Relaxed structures from a DFT study of an adlayer of cod on Ir(111)

They can include metastable forms and reference structures, such as a clean host or a free molecule. Learned potentials proposed many of the starting structures, and made any amorphous part.

A slab (C32H48Ir150), relaxed in rev-vdW-DF2 with the first 100 atoms held:
230
Lattice="13.643 0 0 -6.8215 11.8152 0 0 0 32.5" pbc="T T F"
Ir 1.364 0.788 6
Ir 4.093 0.788 6
Ir 6.821 0.788 6
Ir 9.55 0.788 6
Ir 12.279 0.788 6
Ir 0 3.151 6
Ir 2.729 3.151 6
Ir 5.457 3.151 6
Ir 8.186 3.151 6
Ir 10.914 3.151 6
Ir -1.364 5.514 6
Ir 1.364 5.514 6
Ir 4.093 5.514 6
Ir 6.822 5.514 6
Ir 9.55 5.514 6
Ir -2.729 7.877 6
Ir 0 7.877 6
Ir 2.729 7.877 6
Ir 5.457 7.877 6
Ir 8.186 7.877 6
Ir -4.093 10.24 6
Ir -1.364 10.24 6
Ir 1.364 10.24 6
Ir 4.093 10.24 6
Ir 6.822 10.24 6
Ir 0 0 8.228
Ir 2.729 0 8.228
Ir 5.457 0 8.228
Ir 8.186 0 8.228
Ir 10.914 0 8.228
Ir -1.364 2.363 8.228
Ir 1.364 2.363 8.228
Ir 4.093 2.363 8.228
Ir 6.822 2.363 8.228
Ir 9.55 2.363 8.228
Ir -2.729 4.726 8.228
Ir 0 4.726 8.228
Ir 2.729 4.726 8.228
Ir 5.457 4.726 8.228
Ir 8.186 4.726 8.228
Ir -4.093 7.089 8.228
Ir -1.364 7.089 8.228
Ir 1.364 7.089 8.228
Ir 4.093 7.089 8.228
Ir 6.821 7.089 8.228
Ir -5.457 9.452 8.228
Ir -2.729 9.452 8.228
Ir 0 9.452 8.228
Ir 2.729 9.452 8.228
Ir 5.457 9.452 8.228
Ir 0 1.575 10.456
Ir 2.729 1.575 10.456
Ir 5.457 1.575 10.456
Ir 8.186 1.575 10.456
Ir 10.914 1.575 10.456
Ir -1.364 3.938 10.456
Ir 1.364 3.938 10.456
Ir 4.093 3.938 10.456
Ir 6.822 3.938 10.456
Ir 9.55 3.938 10.456
Ir -2.729 6.301 10.456
Ir 0 6.301 10.456
Ir 2.729 6.301 10.456
Ir 5.457 6.301 10.456
Ir 8.186 6.301 10.456
Ir -4.093 8.665 10.456
Ir -1.364 8.665 10.456
Ir 1.364 8.665 10.456
Ir 4.093 8.665 10.456
Ir 6.821 8.665 10.456
Ir -5.457 11.027 10.456
Ir -2.729 11.027 10.456
Ir 0 11.027 10.456
Ir 2.729 11.027 10.456
Ir 5.457 11.027 10.456
Ir 1.364 0.788 12.684
Ir 4.093 0.788 12.684
Ir 6.821 0.788 12.684
Ir 9.55 0.788 12.684
Ir 12.279 0.788 12.684
Ir 0 3.151 12.684
Ir 2.729 3.151 12.684
Ir 5.457 3.151 12.684
Ir 8.186 3.151 12.684
Ir 10.914 3.151 12.684
Ir -1.364 5.514 12.684
Ir 1.364 5.514 12.684
Ir 4.093 5.514 12.684
Ir 6.822 5.514 12.684
Ir 9.55 5.514 12.684
Ir -2.729 7.877 12.684
Ir 0 7.877 12.684
Ir 2.729 7.877 12.684
Ir 5.457 7.877 12.684
Ir 8.186 7.877 12.684
Ir -4.093 10.24 12.684
Ir -1.364 10.24 12.684
Ir 1.364 10.24 12.684
Ir 4.093 10.24 12.684
Ir 6.822 10.24 12.684
Ir 0.006 0.001 14.907
Ir 10.907 0.011 14.946
Ir -1.361 2.381 14.904
Ir 1.366 2.364 14.887
Ir 4.1 2.374 14.9
Ir 6.823 2.359 14.893
Ir 9.561 2.369 14.909
Ir -0.018 4.715 14.909
Ir 2.739 4.724 14.901
Ir 5.454 4.731 14.908
Ir 8.187 4.722 14.899
Ir 10.913 4.721 14.929
Ir -1.374 7.079 14.907
Ir 1.347 7.095 14.936
Ir 4.102 7.08 14.895
Ir 6.819 7.081 14.909
Ir 9.551 7.085 14.9
Ir 0.012 9.449 14.901
Ir -5.452 9.465 14.9
Ir -2.728 9.464 14.903
Ir 2.725 9.456 14.909
Ir 5.464 9.455 14.885
Ir -4.089 11.81 14.909
Ir -1.379 11.811 14.908
Ir 1.38 11.809 14.907
Ir 2.725 6.325 17.046
Ir 0.052 1.571 17.066
Ir 2.738 1.609 17.06
Ir 5.464 1.582 17.067
Ir 8.166 1.562 17.066
Ir 10.965 1.558 17.098
Ir 1.383 3.911 17.07
Ir 6.84 3.915 17.061
Ir 0.033 6.285 17.08
Ir 8.187 6.293 17.062
Ir -4.092 8.639 17.051
Ir -1.359 8.682 17.06
Ir 4.132 8.656 17.054
Ir 6.824 8.665 17.074
Ir -0.022 11.044 17.059
Ir 5.481 11.001 17.067
Ir 9.511 3.945 17.192
Ir 4.096 3.963 17.218
Ir -2.746 6.318 17.165
Ir 5.442 6.296 17.194
Ir 1.365 8.688 17.212
Ir -5.44 11.03 17.209
Ir -2.742 11.021 17.207
Ir 2.724 11.003 17.21
Ir -1.37 3.945 17.414
H 11.125 1.716 18.905
C 11.292 2.897 19.041
H -0.174 5.887 19.025
C 9.907 3.46 19.236
C -1.104 5.219 19.168
C -2.27 6.174 19.232
C 4.446 4.484 19.278
C 5.024 5.883 19.268
C 1.719 9.169 19.278
C 2.443 10.498 19.291
C -3.329 10.956 19.283
C -4.838 11.074 19.273
H 9.211 2.624 19.439
H -1.899 7.193 19.448
H 4.248 6.621 19.547
H 1.692 0.277 19.577
H 5.221 3.76 19.585
H 2.415 8.368 19.58
H -3.021 9.941 19.601
H 1.778 11.309 19.641
H 2.364 4.902 19.696
H 8.199 9.031 19.695
H -0.335 9.742 19.712
H 3.918 1.202 19.795
H 7.051 5.388 19.795
H 9.359 6.545 19.805
H 6.694 7.12 19.832
H 4.378 9.652 19.778
H 4.338 11.417 19.815
H 5.325 0.135 19.866
H -0.533 2.193 19.947
H 6.957 10.251 20.021
C 4.247 0.191 20.101
H 2.862 3.243 20.068
C 3.186 4.297 20.123
C 6.287 6.128 20.092
H 0.059 8.054 20.082
C 0.451 9.086 20.128
C -5.604 10.045 20.105
C 3.755 10.517 20.08
C -1.342 2.9 20.195
C 10.195 5.917 20.161
C 9.708 4.477 20.348
C -0.759 4.316 20.368
H 0.335 4.244 20.456
H 8.634 4.5 20.588
H 11.819 2.538 21.124
H 10.19 4.05 21.25
H -3.189 6.321 21.161
H -1.126 4.797 21.292
C 4.084 0.036 21.638
C 3.374 4.715 21.608
C 6.087 6.087 21.63
C 0.688 9.48 21.611
C -5.187 10.037 21.601
C 3.57 10.507 21.622
H 3.415 5.815 21.656
H -4.189 9.574 21.683
H 0.856 10.569 21.66
H 5.272 6.786 21.887
H -2.486 10.811 21.909
H 2.864 11.315 21.889
H 4.847 0.674 22.115
H 7.003 6.494 22.091
H 4.539 10.778 22.074
C 2.727 0.407 22.171
C 4.612 4.124 22.213
H 2.478 4.403 22.171
C 5.812 4.722 22.197
C 1.849 8.748 22.213
C 3.114 9.192 22.194
H -0.237 9.275 22.175
H 7.755 9.386 22.151
C -5.167 11.417 22.186
H 2.615 1.428 22.553
H 4.533 3.113 22.626
H 6.671 4.177 22.602
H 1.647 7.755 22.631
H 3.896 8.547 22.607
H -6.115 11.808 22.573

A slab (C32H48Ir150), relaxed in rev-vdW-DF2 with the first 100 atoms held:
230
Lattice="13.643 0 0 -6.8215 11.8152 0 0 0 32.5" pbc="T T F"
Ir 1.364 0.788 6
Ir 4.093 0.788 6
Ir 6.821 0.788 6
Ir 9.55 0.788 6
Ir 12.279 0.788 6
Ir 0 3.151 6
Ir 2.729 3.151 6
Ir 5.457 3.151 6
Ir 8.186 3.151 6
Ir 10.914 3.151 6
Ir -1.364 5.514 6
Ir 1.364 5.514 6
Ir 4.093 5.514 6
Ir 6.822 5.514 6
Ir 9.55 5.514 6
Ir -2.729 7.877 6
Ir 0 7.877 6
Ir 2.729 7.877 6
Ir 5.457 7.877 6
Ir 8.186 7.877 6
Ir -4.093 10.24 6
Ir -1.364 10.24 6
Ir 1.364 10.24 6
Ir 4.093 10.24 6
Ir 6.822 10.24 6
Ir 0 0 8.228
Ir 2.729 0 8.228
Ir 5.457 0 8.228
Ir 8.186 0 8.228
Ir 10.914 0 8.228
Ir -1.364 2.363 8.228
Ir 1.364 2.363 8.228
Ir 4.093 2.363 8.228
Ir 6.822 2.363 8.228
Ir 9.55 2.363 8.228
Ir -2.729 4.726 8.228
Ir 0 4.726 8.228
Ir 2.729 4.726 8.228
Ir 5.457 4.726 8.228
Ir 8.186 4.726 8.228
Ir -4.093 7.089 8.228
Ir -1.364 7.089 8.228
Ir 1.364 7.089 8.228
Ir 4.093 7.089 8.228
Ir 6.821 7.089 8.228
Ir -5.457 9.452 8.228
Ir -2.729 9.452 8.228
Ir 0 9.452 8.228
Ir 2.729 9.452 8.228
Ir 5.457 9.452 8.228
Ir 0 1.575 10.456
Ir 2.729 1.575 10.456
Ir 5.457 1.575 10.456
Ir 8.186 1.575 10.456
Ir 10.914 1.575 10.456
Ir -1.364 3.938 10.456
Ir 1.364 3.938 10.456
Ir 4.093 3.938 10.456
Ir 6.822 3.938 10.456
Ir 9.55 3.938 10.456
Ir -2.729 6.301 10.456
Ir 0 6.301 10.456
Ir 2.729 6.301 10.456
Ir 5.457 6.301 10.456
Ir 8.186 6.301 10.456
Ir -4.093 8.665 10.456
Ir -1.364 8.665 10.456
Ir 1.364 8.665 10.456
Ir 4.093 8.665 10.456
Ir 6.821 8.665 10.456
Ir -5.457 11.027 10.456
Ir -2.729 11.027 10.456
Ir 0 11.027 10.456
Ir 2.729 11.027 10.456
Ir 5.457 11.027 10.456
Ir 1.364 0.788 12.684
Ir 4.093 0.788 12.684
Ir 6.821 0.788 12.684
Ir 9.55 0.788 12.684
Ir 12.279 0.788 12.684
Ir 0 3.151 12.684
Ir 2.729 3.151 12.684
Ir 5.457 3.151 12.684
Ir 8.186 3.151 12.684
Ir 10.914 3.151 12.684
Ir -1.364 5.514 12.684
Ir 1.364 5.514 12.684
Ir 4.093 5.514 12.684
Ir 6.822 5.514 12.684
Ir 9.55 5.514 12.684
Ir -2.729 7.877 12.684
Ir 0 7.877 12.684
Ir 2.729 7.877 12.684
Ir 5.457 7.877 12.684
Ir 8.186 7.877 12.684
Ir -4.093 10.24 12.684
Ir -1.364 10.24 12.684
Ir 1.364 10.24 12.684
Ir 4.093 10.24 12.684
Ir 6.822 10.24 12.684
Ir 10.903 0.012 14.941
Ir -1.367 2.383 14.9
Ir 1.368 2.358 14.876
Ir 4.101 2.37 14.904
Ir 6.818 2.359 14.894
Ir 9.556 2.375 14.907
Ir -0.02 4.715 14.89
Ir 2.743 4.733 14.911
Ir 5.443 4.745 14.928
Ir 8.177 4.724 14.892
Ir 10.912 4.726 14.923
Ir -4.087 7.089 14.894
Ir -1.368 7.087 14.906
Ir 1.362 7.073 14.932
Ir 4.105 7.063 14.933
Ir 6.819 7.083 14.911
Ir 5.455 9.447 14.882
Ir -5.451 9.468 14.893
Ir -2.722 9.469 14.897
Ir 0.001 9.468 14.902
Ir 2.727 9.462 14.898
Ir -6.819 11.813 14.902
Ir -4.084 11.812 14.903
Ir -1.367 11.804 14.934
Ir 1.365 11.809 14.912
Ir 2.734 1.603 17.044
Ir 1.344 3.888 17.036
Ir 8.228 6.305 17.04
Ir 1.367 8.634 17.048
Ir -4.084 8.651 17.048
Ir 6.84 8.693 17.046
Ir 0.037 1.567 17.057
Ir 5.471 1.573 17.072
Ir 8.167 1.585 17.057
Ir 10.958 1.558 17.079
Ir 6.819 3.905 17.057
Ir 0.041 6.278 17.064
Ir -1.364 8.693 17.059
Ir 4.097 8.676 17.056
Ir 5.466 11.003 17.07
Ir 4.087 3.936 17.219
Ir 9.513 3.958 17.184
Ir -2.737 6.329 17.167
Ir 2.756 6.291 17.193
Ir -5.455 11.027 17.191
Ir -2.763 11.025 17.219
Ir 0.032 11.01 17.236
Ir 2.718 11.009 17.209
Ir -1.378 3.95 17.407
Ir 5.514 6.329 17.389
H 11.119 1.79 18.906
H -0.141 5.913 18.998
C 11.293 2.95 19.054
C -1.068 5.243 19.146
C 9.916 3.538 19.234
C 2.819 5.67 19.245
C -2.219 6.216 19.224
C 3.554 4.335 19.266
H 7.388 6.078 19.323
H 6.306 8.031 19.336
C 2.176 10.768 19.279
C 0.675 10.95 19.307
C -4.946 11.114 19.257
C -3.434 11.086 19.288
H 9.202 2.721 19.448
H 2.792 3.549 19.423
H 1.753 5.441 19.401
C 6.295 5.935 19.407
H -1.824 7.231 19.424
C 5.608 7.179 19.409
H 1.519 0.301 19.542
H 6.606 3.858 19.547
H 4.029 8.543 19.51
H 2.412 9.711 19.497
H 0.053 8.898 19.6
H 7.242 0.144 19.673
H 3.566 1.376 19.671
H -3.075 10.116 19.678
H 5.09 0.503 19.846
H 8.253 9.053 19.763
H 9.471 6.678 19.896
H 4.085 11.567 19.881
H 9.554 0.898 20.029
H -0.557 2.213 19.975
H 6.899 10.185 19.988
C 4.009 0.437 20.054
C 6.034 4.631 20.109
C 4.356 7.651 20.091
C -0.077 9.877 20.1
C -5.652 10.069 20.115
H -1.153 10.095 20.078
C -1.344 2.949 20.209
C -3.365 5.986 20.191
C 3.026 11.661 20.184
C 4.62 4.107 20.327
C 9.723 4.564 20.341
C 3.154 6.732 20.288
H 0.376 4.248 20.424
C -0.719 4.349 20.352
H 2.267 7.383 20.384
H 4.715 3.022 20.486
H 8.645 4.63 20.546
H 11.808 2.619 21.144
H 6.536 4.695 21.097
H 4.66 8.062 21.077
H -3.039 6.333 21.192
H 10.154 4.11 21.256
H 4.23 4.51 21.282
H -1.054 4.852 21.277
H 3.247 6.222 21.266
C 3.812 0.37 21.594
H 1.36 9.194 21.579
C 0.389 9.717 21.574
C -5.29 10.174 21.622
C 2.938 11.342 21.699
H -4.261 9.802 21.761
H 3.127 10.264 21.841
H -2.683 11.188 21.939
H 4.506 1.097 22.049
C 2.416 0.659 22.075
H -0.33 9.053 22.084
C -5.405 11.581 22.125
H 10.591 0.055 22.197
H 7.69 9.499 22.188
C 0.512 11.021 22.299
C 1.639 11.745 22.338
H 2.212 1.69 22.387
H 0.43 0.095 22.469
H 8.443 0.903 22.841
H -0.39 11.423 22.77

A slab (C32H48Ir150), relaxed in rev-vdW-DF2 with the first 100 atoms held:
230
Lattice="13.643 0 0 -6.8215 11.8152 0 0 0 32.5" pbc="T T F"
Ir 1.364 0.788 6
Ir 4.093 0.788 6
Ir 6.821 0.788 6
Ir 9.55 0.788 6
Ir 12.279 0.788 6
Ir 0 3.151 6
Ir 2.729 3.151 6
Ir 5.457 3.151 6
Ir 8.186 3.151 6
Ir 10.914 3.151 6
Ir -1.364 5.514 6
Ir 1.364 5.514 6
Ir 4.093 5.514 6
Ir 6.822 5.514 6
Ir 9.55 5.514 6
Ir -2.729 7.877 6
Ir 0 7.877 6
Ir 2.729 7.877 6
Ir 5.457 7.877 6
Ir 8.186 7.877 6
Ir -4.093 10.24 6
Ir -1.364 10.24 6
Ir 1.364 10.24 6
Ir 4.093 10.24 6
Ir 6.822 10.24 6
Ir 0 0 8.228
Ir 2.729 0 8.228
Ir 5.457 0 8.228
Ir 8.186 0 8.228
Ir 10.914 0 8.228
Ir -1.364 2.363 8.228
Ir 1.364 2.363 8.228
Ir 4.093 2.363 8.228
Ir 6.822 2.363 8.228
Ir 9.55 2.363 8.228
Ir -2.729 4.726 8.228
Ir 0 4.726 8.228
Ir 2.729 4.726 8.228
Ir 5.457 4.726 8.228
Ir 8.186 4.726 8.228
Ir -4.093 7.089 8.228
Ir -1.364 7.089 8.228
Ir 1.364 7.089 8.228
Ir 4.093 7.089 8.228
Ir 6.821 7.089 8.228
Ir -5.457 9.452 8.228
Ir -2.729 9.452 8.228
Ir 0 9.452 8.228
Ir 2.729 9.452 8.228
Ir 5.457 9.452 8.228
Ir 0 1.575 10.456
Ir 2.729 1.575 10.456
Ir 5.457 1.575 10.456
Ir 8.186 1.575 10.456
Ir 10.914 1.575 10.456
Ir -1.364 3.938 10.456
Ir 1.364 3.938 10.456
Ir 4.093 3.938 10.456
Ir 6.822 3.938 10.456
Ir 9.55 3.938 10.456
Ir -2.729 6.301 10.456
Ir 0 6.301 10.456
Ir 2.729 6.301 10.456
Ir 5.457 6.301 10.456
Ir 8.186 6.301 10.456
Ir -4.093 8.665 10.456
Ir -1.364 8.665 10.456
Ir 1.364 8.665 10.456
Ir 4.093 8.665 10.456
Ir 6.821 8.665 10.456
Ir -5.457 11.027 10.456
Ir -2.729 11.027 10.456
Ir 0 11.027 10.456
Ir 2.729 11.027 10.456
Ir 5.457 11.027 10.456
Ir 1.364 0.788 12.684
Ir 4.093 0.788 12.684
Ir 6.821 0.788 12.684
Ir 9.55 0.788 12.684
Ir 12.279 0.788 12.684
Ir 0 3.151 12.684
Ir 2.729 3.151 12.684
Ir 5.457 3.151 12.684
Ir 8.186 3.151 12.684
Ir 10.914 3.151 12.684
Ir -1.364 5.514 12.684
Ir 1.364 5.514 12.684
Ir 4.093 5.514 12.684
Ir 6.822 5.514 12.684
Ir 9.55 5.514 12.684
Ir -2.729 7.877 12.684
Ir 0 7.877 12.684
Ir 2.729 7.877 12.684
Ir 5.457 7.877 12.684
Ir 8.186 7.877 12.684
Ir -4.093 10.24 12.684
Ir -1.364 10.24 12.684
Ir 1.364 10.24 12.684
Ir 4.093 10.24 12.684
Ir 6.822 10.24 12.684
Ir 2.743 0.017 14.932
Ir 5.439 0.012 14.916
Ir 8.195 0 14.89
Ir 10.908 0.002 14.907
Ir 4.085 2.343 14.937
Ir 1.369 2.364 14.908
Ir 6.811 2.356 14.935
Ir 9.556 2.356 14.905
Ir 12.273 2.362 14.894
Ir -2.727 4.739 14.899
Ir -0.004 4.745 14.901
Ir 2.735 4.723 14.89
Ir 5.458 4.734 14.905
Ir 8.187 4.724 14.899
Ir -4.084 7.088 14.909
Ir -1.371 7.087 14.907
Ir 1.36 7.087 14.907
Ir 4.101 7.088 14.908
Ir 6.818 7.091 14.91
Ir -0.002 9.448 14.881
Ir 5.466 9.441 14.903
Ir 8.182 9.443 14.907
Ir -2.736 9.468 14.911
Ir 2.728 9.46 14.899
Ir -6.808 11.813 14.887
Ir -0.043 1.573 17.043
Ir 1.347 3.984 17.047
Ir 0.008 10.995 17.037
Ir 8.146 1.583 17.072
Ir -1.372 3.917 17.056
Ir 9.546 3.942 17.079
Ir 4.099 3.967 17.068
Ir 6.817 3.953 17.074
Ir 2.724 6.301 17.079
Ir 8.213 6.282 17.066
Ir -4.103 8.658 17.065
Ir -1.366 8.699 17.051
Ir 1.357 8.667 17.073
Ir 4.056 8.692 17.055
Ir -5.469 11 17.064
Ir 5.476 11.014 17.053
Ir 5.435 1.571 17.21
Ir 10.937 1.569 17.189
Ir -2.713 6.3 17.209
Ir -0.017 6.307 17.214
Ir 5.467 6.321 17.214
Ir 6.799 8.656 17.215
Ir -2.733 11.037 17.215
Ir 2.703 11.052 17.188
Ir 2.658 1.615 17.379
C 9.433 0.192 19.114
H 8.602 0.972 19.093
C 10.73 0.955 19.224
C 5.34 0.934 19.266
H 0.742 1.413 19.305
H 1.868 3.345 19.31
C -2.125 6.283 19.286
C -0.619 6.425 19.271
C 5.775 6.816 19.284
C 6.483 8.155 19.28
C -2.243 11.429 19.276
H 11.551 0.233 19.407
H 6.405 0.698 19.434
C 1.837 1.25 19.389
C 2.551 2.479 19.395
H -1.503 10.625 19.444
H 4.153 3.82 19.502
H -0.343 7.458 19.542
H -5.288 10.984 19.453
H 9.237 3.337 19.572
H -2.421 5.275 19.628
H 4.733 6.921 19.636
H 7.518 8.036 19.639
H 4.797 9.468 19.617
H -2.575 8.348 19.705
H -0.009 4.411 19.786
H 6.094 4.733 19.799
H 7.561 5.711 19.828
H 11.686 2.763 19.895
H -3.965 7.264 19.856
H 1.238 5.651 20.041
H 6.363 10.181 20.027
H 1.202 10.661 20.043
C 3.805 2.934 20.084
C 0.158 5.443 20.145
C 6.484 5.724 20.087
C -2.886 7.352 20.071
C 5.778 9.248 20.079
C -4.746 11.745 20.064
C 10.88 2.096 20.249
H 2.884 10.143 20.191
C 2.228 11.028 20.224
C 4.992 2.001 20.296
C -3.338 11.221 20.317
H 5.882 2.64 20.408
C 9.646 2.945 20.539
H -3.44 10.137 20.489
H -5.297 11.768 21.028
H 3.5 3.354 21.065
H 9.964 3.861 21.075
H 11.25 1.67 21.2
H 4.88 1.492 21.274
C 8.51 2.344 21.314
H -2.967 11.634 21.276
H 7.722 3.075 21.532
C -0.245 5.509 21.643
C 6.312 5.892 21.621
C -2.704 7.293 21.612
H 4.729 8.11 21.601
C 5.539 8.857 21.563
C 2.323 11.679 21.626
H 10.202 0.074 21.845
C 8.295 1.099 21.774
H -1.24 5.047 21.758
H 5.236 6.026 21.832
H -2.945 6.269 21.95
H 6.606 4.946 22.105
C -1.346 7.709 22.109
H -3.468 7.952 22.055
H 5.174 9.748 22.102
H 0.462 4.89 22.22
C -0.267 6.916 22.157
C 7.117 7.014 22.22
C 6.773 8.311 22.217
H 7.347 0.945 22.303
H -1.245 8.752 22.432
H 2.001 10.93 22.368
H 0.683 7.334 22.51
H 8.075 6.733 22.668
H 7.466 9.037 22.658

A slab (C32H48Ir150), relaxed in rev-vdW-DF2 with the first 100 atoms held:
230
Lattice="13.643 0 0 -6.8215 11.8152 0 0 0 32.5" pbc="T T F"
Ir 1.364 0.788 6
Ir 4.093 0.788 6
Ir 6.821 0.788 6
Ir 9.55 0.788 6
Ir 12.279 0.788 6
Ir 0 3.151 6
Ir 2.729 3.151 6
Ir 5.457 3.151 6
Ir 8.186 3.151 6
Ir 10.914 3.151 6
Ir -1.364 5.514 6
Ir 1.364 5.514 6
Ir 4.093 5.514 6
Ir 6.822 5.514 6
Ir 9.55 5.514 6
Ir -2.729 7.877 6
Ir 0 7.877 6
Ir 2.729 7.877 6
Ir 5.457 7.877 6
Ir 8.186 7.877 6
Ir -4.093 10.24 6
Ir -1.364 10.24 6
Ir 1.364 10.24 6
Ir 4.093 10.24 6
Ir 6.822 10.24 6
Ir 0 0 8.228
Ir 2.729 0 8.228
Ir 5.457 0 8.228
Ir 8.186 0 8.228
Ir 10.914 0 8.228
Ir -1.364 2.363 8.228
Ir 1.364 2.363 8.228
Ir 4.093 2.363 8.228
Ir 6.822 2.363 8.228
Ir 9.55 2.363 8.228
Ir -2.729 4.726 8.228
Ir 0 4.726 8.228
Ir 2.729 4.726 8.228
Ir 5.457 4.726 8.228
Ir 8.186 4.726 8.228
Ir -4.093 7.089 8.228
Ir -1.364 7.089 8.228
Ir 1.364 7.089 8.228
Ir 4.093 7.089 8.228
Ir 6.821 7.089 8.228
Ir -5.457 9.452 8.228
Ir -2.729 9.452 8.228
Ir 0 9.452 8.228
Ir 2.729 9.452 8.228
Ir 5.457 9.452 8.228
Ir 0 1.575 10.456
Ir 2.729 1.575 10.456
Ir 5.457 1.575 10.456
Ir 8.186 1.575 10.456
Ir 10.914 1.575 10.456
Ir -1.364 3.938 10.456
Ir 1.364 3.938 10.456
Ir 4.093 3.938 10.456
Ir 6.822 3.938 10.456
Ir 9.55 3.938 10.456
Ir -2.729 6.301 10.456
Ir 0 6.301 10.456
Ir 2.729 6.301 10.456
Ir 5.457 6.301 10.456
Ir 8.186 6.301 10.456
Ir -4.093 8.665 10.456
Ir -1.364 8.665 10.456
Ir 1.364 8.665 10.456
Ir 4.093 8.665 10.456
Ir 6.821 8.665 10.456
Ir -5.457 11.027 10.456
Ir -2.729 11.027 10.456
Ir 0 11.027 10.456
Ir 2.729 11.027 10.456
Ir 5.457 11.027 10.456
Ir 1.364 0.788 12.684
Ir 4.093 0.788 12.684
Ir 6.821 0.788 12.684
Ir 9.55 0.788 12.684
Ir 12.279 0.788 12.684
Ir 0 3.151 12.684
Ir 2.729 3.151 12.684
Ir 5.457 3.151 12.684
Ir 8.186 3.151 12.684
Ir 10.914 3.151 12.684
Ir -1.364 5.514 12.684
Ir 1.364 5.514 12.684
Ir 4.093 5.514 12.684
Ir 6.822 5.514 12.684
Ir 9.55 5.514 12.684
Ir -2.729 7.877 12.684
Ir 0 7.877 12.684
Ir 2.729 7.877 12.684
Ir 5.457 7.877 12.684
Ir 8.186 7.877 12.684
Ir -4.093 10.24 12.684
Ir -1.364 10.24 12.684
Ir 1.364 10.24 12.684
Ir 4.093 10.24 12.684
Ir 6.822 10.24 12.684
Ir 8.193 0.002 14.902
Ir 10.918 0.013 14.902
Ir 4.083 2.349 14.9
Ir 1.367 2.353 14.894
Ir 6.823 2.36 14.889
Ir 9.557 2.36 14.909
Ir 12.264 2.375 14.925
Ir -2.712 4.732 14.917
Ir -0.013 4.729 14.914
Ir 2.736 4.733 14.875
Ir 5.457 4.729 14.897
Ir 8.187 4.736 14.888
Ir -4.086 7.089 14.904
Ir -1.356 7.081 14.92
Ir 1.359 7.086 14.903
Ir 4.117 7.096 14.924
Ir 6.797 7.099 14.938
Ir -2.725 9.437 14.9
Ir -0.001 9.44 14.905
Ir 5.461 9.438 14.918
Ir 2.735 9.456 14.938
Ir 8.169 9.462 14.932
Ir -6.81 11.811 14.892
Ir -4.101 11.806 14.905
Ir -1.361 11.804 14.887
Ir -0.022 1.586 17.047
Ir 1.395 3.91 17.031
Ir 4.072 3.891 17.042
Ir 6.837 3.895 17.038
Ir 2.712 6.302 17.043
Ir -4.133 8.686 17.04
Ir 5.487 11.049 17.046
Ir 5.46 1.555 17.061
Ir 9.539 3.963 17.062
Ir 8.192 6.301 17.053
Ir 1.358 8.652 17.076
Ir -2.691 11.015 17.051
Ir -0.01 11.025 17.079
Ir 2.746 10.986 17.083
Ir 10.889 1.539 17.194
Ir 2.717 1.57 17.201
Ir 8.159 1.597 17.176
Ir -1.394 3.967 17.177
Ir -2.762 6.34 17.199
Ir 0.024 6.261 17.205
Ir -1.351 8.641 17.185
Ir 4.104 8.646 17.191
Ir 6.802 8.652 17.246
Ir -5.44 11.069 17.222
Ir 5.453 6.218 17.365
H 2.949 11.603 19.038
C 10.06 0.903 19.082
C 8.762 1.659 19.22
H 4.315 4.589 19.249
H 0.978 4.915 19.236
C 0.024 5.486 19.221
C -2.753 7.139 19.205
H -3.705 7.715 19.213
C 2.497 1.122 19.27
C -1.08 4.458 19.252
H 6.547 4.586 19.266
C 4.72 5.621 19.341
C -1.652 8.176 19.254
C 4.643 8.829 19.256
C 6.166 8.816 19.311
C -5.072 11.622 19.287
H 8.99 2.721 19.428
C 6.14 5.616 19.355
H 2.765 6.334 19.382
H 8.063 6.438 19.445
H 4.315 9.866 19.447
H -0.664 3.476 19.538
H 6.496 9.848 19.516
H 0.585 11.008 19.511
H 3.542 0.957 19.576
H -2.072 9.144 19.567
H 0.91 2.52 19.709
H 10.523 4.056 19.73
H 0.417 8.536 19.651
H -3.263 10.571 19.733
H -6.097 11.748 19.683
H -4.698 9.543 19.757
H 6.715 1.6 19.878
H 11.9 0.246 20.002
C 3.681 6.473 20.008
C -4.323 10.535 20.049
C 1.895 2.235 20.116
H 2.539 3.13 20.053
C -2.308 4.689 20.127
C 7.136 6.477 20.064
C -0.404 7.947 20.101
C 11.102 0.985 20.199
C 7.687 1.215 20.231
H 11.584 1.975 20.188
C 3.852 7.972 20.236
C -2.859 6.109 20.332
C 0.102 6.52 20.349
H 2.837 8.398 20.281
C 6.822 7.931 20.372
C 0.717 11.536 20.493
H 9.719 5.99 20.582
H 1.154 6.613 20.656
H 7.773 8.392 20.676
H 3.429 5.988 20.974
H 7.403 5.961 21.01
H -0.249 11.362 21.005
H -2.086 4.277 21.135
H -0.58 8.409 21.095
H 7.876 1.727 21.193
H -0.412 6.089 21.226
H -2.401 6.561 21.23
H 4.276 8.138 21.246
H 6.189 7.971 21.278
C 1.784 10.82 21.267
H 1.521 9.777 21.482
C 10.483 0.745 21.597
C 1.704 1.83 21.603
C -4.396 10.666 21.593
H 0.882 1.095 21.66
C 2.98 11.223 21.733
H 9.796 1.573 21.821
H -5.455 10.799 21.88
H -4.076 9.704 22.028
C 2.953 1.254 22.198
H 1.376 2.72 22.166
C -3.545 11.768 22.169
H 11.294 0.81 22.341
H 3.567 10.461 22.258
H 3.678 1.963 22.613
H -2.57 11.467 22.567
